Relaxed surfaces of TlAsO3 (R-3)

Miller indices refer to the conventional cell with roughly a = 5.0 Å, c = 25.0 Å. A slab's termination, or an adsorbate's site, needn't be the most stable one. Unless it was free, the lattice is the bulk crystal's, which may come from another functional.

A (0001) slab (4 As, 12 O and 4 Tl atoms), relaxed in r2SCAN+rVV10:
20
Lattice="4.9363 0 0 -2.4681 4.2749 0 0 0 27.4831" pbc="T T F"
Tl 0 0 7.358
O 1.897 0 8.984
O -0.948 1.643 8.984
O 1.52 2.632 8.984
As 2.468 1.425 10.014
As 0 2.85 10.014
O 3.037 0 11.046
O 0.95 1.644 11.046
O -1.519 2.63 11.046
Tl 0 0 12.664
Tl 0 2.85 14.819
O 1.519 0.22 16.438
O 3.987 1.206 16.438
O 1.899 2.85 16.438
As 0 0 17.469
As 2.468 1.425 17.469
O 3.417 0.218 18.5
O 0.948 1.207 18.5
O 3.04 2.85 18.5
Tl 0 2.85 20.125

A (0001) slab (6 As, 18 O and 6 Tl atoms), relaxed in r2SCAN+rVV10 with the first 10 atoms held:
30
Lattice="4.9363 0 0 -2.4681 4.2749 0 0 0 35.1961" pbc="T T F"
Tl 0 2.85 14.913
O 1.521 0.216 16.55
O 3.989 1.209 16.55
O 1.895 2.85 16.55
As 0 0 17.598
As 2.468 1.425 17.598
O 3.416 0.216 18.646
O 0.947 1.209 18.646
O 3.042 2.85 18.646
Tl 0 2.85 20.283
Tl 0 0 7.358
O 1.897 0 8.984
O -0.948 1.643 8.984
O 1.52 2.632 8.984
As 2.468 1.425 10.014
As 0 2.85 10.014
O 3.037 0 11.046
O 0.95 1.644 11.046
O -1.519 2.63 11.046
Tl 0 0 12.664
Tl 2.468 1.425 22.532
O -0.569 1.425 24.151
O 1.519 3.07 24.151
O -0.95 4.055 24.151
As 0 0 25.182
As 0 2.85 25.182
O 0.571 1.425 26.213
O -1.52 3.067 26.213
O 0.948 4.057 26.213
Tl 2.468 1.425 27.838
